Relaxed structures from a DFT study of CH3N(CH3)CH2CN(CH)CH3 adsorbed on Al/Co-terminated CoAl(110)

They can include metastable forms and reference structures, such as a clean host or a free molecule. Learned potentials proposed many of the starting structures, and made any amorphous part.

A slab (Al32C6Co32H12N2), relaxed in rev-vdW-DF2 with the first 32 atoms held:
84
Lattice="9.8332 0 0 -3.2777 9.2708 0 0 0 25" pbc="T T F"
Al 0 0 6
Co 2.458 0 6
Al 4.917 0 6
Co 7.375 0 6
Co -0.819 2.318 6
Al 1.639 2.318 6
Co 4.097 2.318 6
Al 6.555 2.318 6
Al -1.639 4.635 6
Co 0.819 4.635 6
Al 3.278 4.635 6
Co 5.736 4.635 6
Co -2.458 6.953 6
Al 0 6.953 6
Co 2.458 6.953 6
Al 4.917 6.953 6
Co 0.819 1.159 8.007
Al 3.278 1.159 8.007
Co 5.736 1.159 8.007
Al 8.194 1.159 8.007
Al 0 3.477 8.007
Co 2.458 3.477 8.007
Al 4.917 3.477 8.007
Co 7.375 3.477 8.007
Co -0.819 5.794 8.007
Al 1.639 5.794 8.007
Co 4.097 5.794 8.007
Al 6.555 5.794 8.007
Al -1.639 8.112 8.007
Co 0.819 8.112 8.007
Al 3.278 8.112 8.007
Co 5.736 8.112 8.007
Co 7.355 0.014 10.008
Al 9.825 0.008 10.01
Al 1.636 2.318 10.009
Co 4.117 2.304 10.004
Al 6.557 2.321 10.035
Co 9.004 2.326 9.988
Co 0.805 4.646 10
Al 3.287 4.632 10.011
Co 5.746 4.628 9.989
Co -2.445 6.94 9.994
Al -0.011 6.938 10.05
Co 2.442 6.967 9.991
Al 4.916 6.951 10.012
Co -0.803 9.26 9.986
Al 1.637 9.266 10.035
Al -1.631 4.646 10.06
Co 0.808 1.173 11.938
Co 2.451 3.48 11.927
Co 4.114 5.785 11.942
Co 5.741 8.107 11.934
Co 7.371 3.469 11.961
Al 1.696 5.794 12.031
Co 0.808 8.107 12.049
Al -1.679 8.159 12.018
Co 5.704 1.097 12.076
Al 8.201 1.147 12.112
Al 3.233 1.183 12.079
Al -0.005 3.47 12.077
Al 4.902 3.468 12.117
Al 6.549 5.792 12.069
Al 3.317 8.079 12.098
Co -0.783 5.845 12.167
C 5.516 0.845 13.867
C 0.682 8.277 13.867
N -0.575 6.113 14.346
H 6.062 1.475 14.583
H 1.51 5.695 14.562
H -1.32 8.071 14.565
N 1.444 9.222 14.56
H 0.439 4.275 14.712
H 7.167 6.268 14.7
C -0.348 7.549 14.707
H 7.84 4.614 14.809
C 0.542 5.342 14.95
C -1.81 5.671 15.044
H -0.147 7.572 15.794
C 4.695 0.052 16.033
H 0.535 5.476 16.05
H -1.697 5.798 16.14
H 5.433 0.8 16.339
H 3.704 0.371 16.388
H 1.68 8.361 16.496

A slab (Al32C6Co32H12N2), relaxed in rev-vdW-DF2 with the first 32 atoms held:
84
Lattice="9.8332 0 0 -3.2777 9.2708 0 0 0 25" pbc="T T F"
Al 0 0 6
Co 2.458 0 6
Al 4.917 0 6
Co 7.375 0 6
Co -0.819 2.318 6
Al 1.639 2.318 6
Co 4.097 2.318 6
Al 6.555 2.318 6
Al -1.639 4.635 6
Co 0.819 4.635 6
Al 3.278 4.635 6
Co 5.736 4.635 6
Co -2.458 6.953 6
Al 0 6.953 6
Co 2.458 6.953 6
Al 4.917 6.953 6
Co 0.819 1.159 8.007
Al 3.278 1.159 8.007
Co 5.736 1.159 8.007
Al 8.194 1.159 8.007
Al 0 3.477 8.007
Co 2.458 3.477 8.007
Al 4.917 3.477 8.007
Co 7.375 3.477 8.007
Co -0.819 5.794 8.007
Al 1.639 5.794 8.007
Co 4.097 5.794 8.007
Al 6.555 5.794 8.007
Al -1.639 8.112 8.007
Co 0.819 8.112 8.007
Al 3.278 8.112 8.007
Co 5.736 8.112 8.007
Al 0.003 0.001 10.012
Co 2.463 0.001 9.99
Co 7.352 0.016 9.997
Al 1.64 2.317 10.01
Co 4.114 2.297 10.004
Al 6.557 2.326 10.032
Co 8.995 2.333 10.006
Al -1.639 4.645 10.045
Co 0.82 4.635 9.989
Al 3.278 4.632 10.017
Co 5.764 4.638 10.027
Co 2.455 6.95 9.986
Co 7.37 6.942 10.011
Al 0 6.953 9.996
Al 4.918 6.954 10.007
Al 1.632 9.258 10.03
Co 0.836 1.172 11.938
Co 2.448 3.454 11.941
Co -0.781 5.832 11.926
Co 4.119 5.805 11.924
Co 0.803 8.067 11.936
Co 5.737 8.092 11.92
Co 5.766 1.175 12.043
Al 3.286 1.145 12.124
Al 8.242 1.12 12.083
Al 0.002 3.478 12.097
Al 4.877 3.495 12.059
Co 7.354 3.457 12.081
Al 1.665 5.777 12.142
Al -1.646 8.129 12.101
Al 3.283 8.095 12.085
Al 6.569 5.811 12.375
C 6.005 1.26 13.84
C 7.203 3.341 13.91
H 5.628 0.486 14.524
H -1.202 4.827 14.501
N 6.632 2.251 14.566
N 6.717 5.663 14.589
H 4.953 4.49 14.773
C 7.623 4.495 14.805
H -1.536 7.05 14.81
H 4.717 6.24 14.92
H 6.655 7.735 14.973
C 5.388 5.411 15.184
C 7.291 6.87 15.215
H 7.647 4.273 15.889
C 6.72 2.085 16.031
H 6.345 1.088 16.282
H 5.47 5.329 16.285
H 7.351 6.745 16.312
H 7.764 2.163 16.366
H 6.111 2.833 16.558

A slab (Al32C6Co32H12N2), relaxed in rev-vdW-DF2 with the first 32 atoms held:
84
Lattice="9.8332 0 0 -3.2777 9.2708 0 0 0 25" pbc="T T F"
Al 0 0 6
Co 2.458 0 6
Al 4.917 0 6
Co 7.375 0 6
Co -0.819 2.318 6
Al 1.639 2.318 6
Co 4.097 2.318 6
Al 6.555 2.318 6
Al -1.639 4.635 6
Co 0.819 4.635 6
Al 3.278 4.635 6
Co 5.736 4.635 6
Co -2.458 6.953 6
Al 0 6.953 6
Co 2.458 6.953 6
Al 4.917 6.953 6
Co 0.819 1.159 8.007
Al 3.278 1.159 8.007
Co 5.736 1.159 8.007
Al 8.194 1.159 8.007
Al 0 3.477 8.007
Co 2.458 3.477 8.007
Al 4.917 3.477 8.007
Co 7.375 3.477 8.007
Co -0.819 5.794 8.007
Al 1.639 5.794 8.007
Co 4.097 5.794 8.007
Al 6.555 5.794 8.007
Al -1.639 8.112 8.007
Co 0.819 8.112 8.007
Al 3.278 8.112 8.007
Co 5.736 8.112 8.007
Co 7.358 0.019 9.996
Co -0.819 2.315 9.999
Al 1.636 2.315 10.044
Co 4.089 2.309 10.006
Al 6.562 2.319 10.023
Al -1.633 4.63 9.998
Co 0.833 4.614 9.996
Al 3.28 4.635 10.01
Co 5.743 4.649 9.975
Co 7.373 6.944 9.983
Al 0.002 6.952 10.047
Co 2.444 6.962 10
Al 4.92 6.961 10.016
Co -0.799 9.267 10.018
Al 6.548 9.266 10.001
Al 4.909 -0.001 10.079
Co 0.775 1.107 11.933
Co 7.408 3.516 11.938
Co -0.858 5.739 11.934
Co 4.093 5.807 11.937
Co 5.744 8.127 11.945
Co 5.728 1.189 12.038
Co 2.488 3.538 12.047
Al 4.981 3.503 11.987
Al 1.598 5.781 12.029
Al -1.651 8.073 12.039
Al 3.328 8.11 12.047
Al 3.198 1.166 12.115
Al 8.177 1.178 12.14
Co 0.869 8.065 12.143
Al 0.023 3.45 12.154
Al 6.541 5.81 12.154
C 4.508 1.417 13.66
C 3.416 3.6 13.68
N 4.222 2.676 14.296
H 3.352 4.5 14.308
N 0.9 8.298 14.31
H -0.995 9.245 14.534
H 5.973 0.088 14.595
C 4.893 0.313 14.624
H 2.632 7.101 14.63
H -1.013 7.458 14.682
H 1.065 6.255 14.842
C -0.452 8.372 14.922
C 1.606 7.197 15.013
H 6.048 2.895 15.319
C 4.973 3.06 15.499
H 4.649 0.567 15.677
H 4.804 4.123 15.706
H -0.36 8.466 16.022
H 1.64 7.402 16.101
H 4.655 2.472 16.372

A slab (Al32C6Co32H12N2), relaxed in rev-vdW-DF2 with the first 32 atoms held:
84
Lattice="9.8332 0 0 -3.2777 9.2708 0 0 0 25" pbc="T T F"
Al 0 0 6
Co 2.458 0 6
Al 4.917 0 6
Co 7.375 0 6
Co -0.819 2.318 6
Al 1.639 2.318 6
Co 4.097 2.318 6
Al 6.555 2.318 6
Al -1.639 4.635 6
Co 0.819 4.635 6
Al 3.278 4.635 6
Co 5.736 4.635 6
Co -2.458 6.953 6
Al 0 6.953 6
Co 2.458 6.953 6
Al 4.917 6.953 6
Co 0.819 1.159 8.007
Al 3.278 1.159 8.007
Co 5.736 1.159 8.007
Al 8.194 1.159 8.007
Al 0 3.477 8.007
Co 2.458 3.477 8.007
Al 4.917 3.477 8.007
Co 7.375 3.477 8.007
Co -0.819 5.794 8.007
Al 1.639 5.794 8.007
Co 4.097 5.794 8.007
Al 6.555 5.794 8.007
Al -1.639 8.112 8.007
Co 0.819 8.112 8.007
Al 3.278 8.112 8.007
Co 5.736 8.112 8.007
Al 0.021 0 10.004
Co 7.37 0.012 9.982
Al 1.634 2.311 9.99
Co 4.105 2.314 10.014
Al 6.544 2.326 10.034
Co 8.983 2.345 10.021
Co 0.81 4.631 9.988
Co 5.725 4.619 10.033
Al 8.192 4.635 10.049
Co 2.475 6.944 9.994
Al 4.912 6.947 10.024
Co -2.447 6.956 9.968
Al 0.001 6.95 10.008
Co -0.81 9.267 9.998
Al 1.63 9.269 10.015
Al 3.274 4.645 10.063
Co 0.86 1.186 11.939
Co 2.382 3.415 11.919
Co 0.811 8.085 11.936
Co 5.764 8.107 11.913
Al 8.311 1.089 12.005
Co 5.785 1.189 12.033
Co -0.794 5.826 11.96
Al 6.604 5.829 11.958
Al 3.262 8.151 12.025
Al 3.298 1.135 12.147
Al -0.015 3.491 12.134
Al 4.768 3.466 12.129
Al 1.624 5.777 12.074
Co 4.07 5.886 12.121
Co 7.327 3.436 12.184
Al -1.634 8.137 12.161
C 6.774 1.719 13.528
C 5.919 3.96 13.685
H 7.465 1.087 14.13
N 6.821 3.006 14.132
N 4.359 5.775 14.271
H 6.448 5.971 14.441
H 3.305 3.937 14.518
H 5.106 7.751 14.473
C 5.697 5.163 14.56
H 2.334 5.41 14.779
H 3.352 7.562 14.805
C 3.318 4.951 14.941
C 4.343 7.104 14.934
H 8.539 2.537 15.245
C 7.693 3.233 15.299
H 8.078 4.26 15.275
H 5.723 4.872 15.632
H 3.524 4.903 16.029
H 4.549 6.989 16.017
H 7.124 3.058 16.227

A slab (Al32C6Co32H12N2), relaxed in rev-vdW-DF2 with the first 32 atoms held:
84
Lattice="9.8332 0 0 -3.2777 9.2708 0 0 0 25" pbc="T T F"
Al 0 0 6
Co 2.458 0 6
Al 4.917 0 6
Co 7.375 0 6
Co -0.819 2.318 6
Al 1.639 2.318 6
Co 4.097 2.318 6
Al 6.555 2.318 6
Al -1.639 4.635 6
Co 0.819 4.635 6
Al 3.278 4.635 6
Co 5.736 4.635 6
Co -2.458 6.953 6
Al 0 6.953 6
Co 2.458 6.953 6
Al 4.917 6.953 6
Co 0.819 1.159 8.007
Al 3.278 1.159 8.007
Co 5.736 1.159 8.007
Al 8.194 1.159 8.007
Al 0 3.477 8.007
Co 2.458 3.477 8.007
Al 4.917 3.477 8.007
Co 7.375 3.477 8.007
Co -0.819 5.794 8.007
Al 1.639 5.794 8.007
Co 4.097 5.794 8.007
Al 6.555 5.794 8.007
Al -1.639 8.112 8.007
Co 0.819 8.112 8.007
Al 3.278 8.112 8.007
Co 5.736 8.112 8.007
Al 0 0.008 10.047
Co 2.434 0.023 10.012
Al 1.641 2.318 10.037
Co 4.091 2.31 10
Co 9.006 2.315 10.004
Al 3.28 4.628 10.001
Co 5.755 4.613 10.004
Al 8.19 4.635 10.032
Co 0.831 4.655 9.961
Co 2.461 6.949 9.995
Al 4.907 6.934 10.013
Al 0.002 6.97 10.014
Co 7.361 6.968 9.996
Al 1.631 9.264 10.006
Co 4.11 9.256 10.004
Al 6.556 2.321 10.062
Co 5.677 1.101 11.937
Al 0.046 3.539 11.943
Co 2.475 3.517 11.944
Co 4.081 5.743 11.926
Co -0.797 5.829 11.924
Al 6.558 5.789 12.039
Co 0.822 8.137 11.955
Co 5.76 8.058 12.021
Co 0.731 1.164 12.104
Al 8.12 1.152 12.051
Al 4.911 3.45 12.101
Co 7.391 3.513 12.133
Al -1.615 8.115 12.12
Al 3.282 8.091 12.119
Al 3.219 1.168 12.163
Al 1.643 5.826 12.153
C -0.383 1.309 13.733
C 5.749 8.217 13.851
H 0.113 3.362 14.249
N 7.844 3.253 14.273
N 9.248 0.106 14.496
H 6.734 1.449 14.513
C -0.633 2.589 14.511
H -1.177 5.208 14.48
H 5.601 7.391 14.561
H 5.825 2.943 14.831
H 6.918 5.059 14.877
C 6.798 2.453 14.958
C 7.898 4.569 14.96
H -0.533 2.46 15.605
C 9.365 0.106 15.961
H 7.028 2.378 16.04
H 8.146 4.432 16.032
H 0.482 0.575 16.26
H 6.077 8.338 16.308
H 8.533 0.642 16.438
